Relaxed point defects in Hf4N3 (R3m)

Each is one defect in a periodic cell, named by the atoms that it adds and removes. Nearby atoms may have rearranged, and its site needn't be the most stable one. Unless it was free, the lattice is the bulk crystal's, which may come from another functional.

One interstitial Li atom (Hf52LiN39, net moment 6.1 μB), relaxed in r2SCAN with the lattice free:
92
Lattice="11.1812 2.7666 0 -7.9866 8.2999 0 25.557 -7.3777 10.5741" pbc="T T T"
Hf -1.6 2.768 0.008
Hf 1.611 2.769 0.002
Hf 7.979 2.766 0.016
Hf -3.188 5.531 0.008
Hf -0.001 5.526 0.008
Hf 3.198 5.523 0.016
Hf 6.388 5.517 0.002
Hf -4.785 8.304 0.016
Hf -1.607 8.306 0.002
Li 11.182 0.92 1.602
Hf 7.969 -0.934 2.6
Hf 3.216 1.853 2.601
Hf 6.37 1.854 2.601
Hf 15.995 1.851 2.608
Hf 1.595 4.586 2.608
Hf 4.792 4.585 2.601
Hf 7.97 4.622 2.608
Hf 11.183 4.629 2.6
Hf 6.408 7.364 2.6
Hf 9.585 7.375 2.615
Hf 9.443 1.925 2.746
Hf 12.923 1.923 2.746
Hf 3.194 7.21 2.746
N 11.182 0.92 3.77
N 9.542 -1.869 3.892
N 12.82 -1.867 3.891
N 7.95 0.895 3.891
N 14.417 0.894 3.892
N 17.579 0.915 3.883
N 6.384 3.693 3.886
N 9.587 3.734 3.892
N 12.777 3.731 3.891
N 15.983 3.688 3.886
N 11.174 6.448 3.883
N 14.374 6.444 3.886
N 7.987 6.462 3.883
Hf 14.377 -2.767 5.24
Hf 9.581 -0.004 5.24
Hf 12.782 -0.005 5.24
Hf 15.977 -0.002 5.239
Hf 19.168 -0.005 5.239
Hf 11.183 2.768 5.24
Hf 17.573 2.763 5.24
Hf 9.583 5.533 5.239
Hf 12.778 5.53 5.24
Hf 15.974 5.531 5.237
Hf 22.361 -0.022 5.258
Hf 7.972 2.776 5.258
Hf 14.395 2.771 5.258
N 11.182 0.92 6.628
N 22.364 -1.851 6.658
N 15.972 -1.847 6.662
N 19.17 -1.849 6.662
N 25.554 -1.846 6.658
N 14.369 0.921 6.657
N 17.572 0.922 6.662
N 20.771 0.925 6.657
N 23.957 0.923 6.658
N 9.587 3.679 6.657
N 12.778 3.681 6.658
N 15.977 3.689 6.658
N 19.174 3.687 6.658
Hf 19.166 -3.695 7.954
Hf 22.362 -3.689 7.964
Hf 25.557 -3.694 7.964
Hf 17.571 -0.925 7.952
Hf 20.766 -0.917 7.959
Hf 23.963 -0.925 7.964
Hf 27.162 -0.929 7.959
Hf 12.779 1.842 7.961
Hf 15.967 1.838 7.959
Hf 19.173 1.842 7.954
Hf 22.363 1.843 7.961
Hf 25.556 1.846 7.954
Hf 20.767 4.608 7.961
N 22.36 -5.536 9.186
N 25.558 -5.518 9.175
N 20.781 -2.778 9.175
N 23.961 -2.769 9.186
N 27.157 -2.772 9.186
N 30.348 -2.772 9.182
N 19.176 0.002 9.191
N 22.365 0 9.186
N 25.542 -0.011 9.175
N 28.753 -0.011 9.191
N 20.769 2.764 9.182
N 23.959 2.767 9.182
N 27.147 2.768 9.191
Hf 27.11 0.897 10.499
Hf 30.393 0.892 10.499
Hf 17.574 0.971 10.499
Hf 30.35 -4.614 10.572
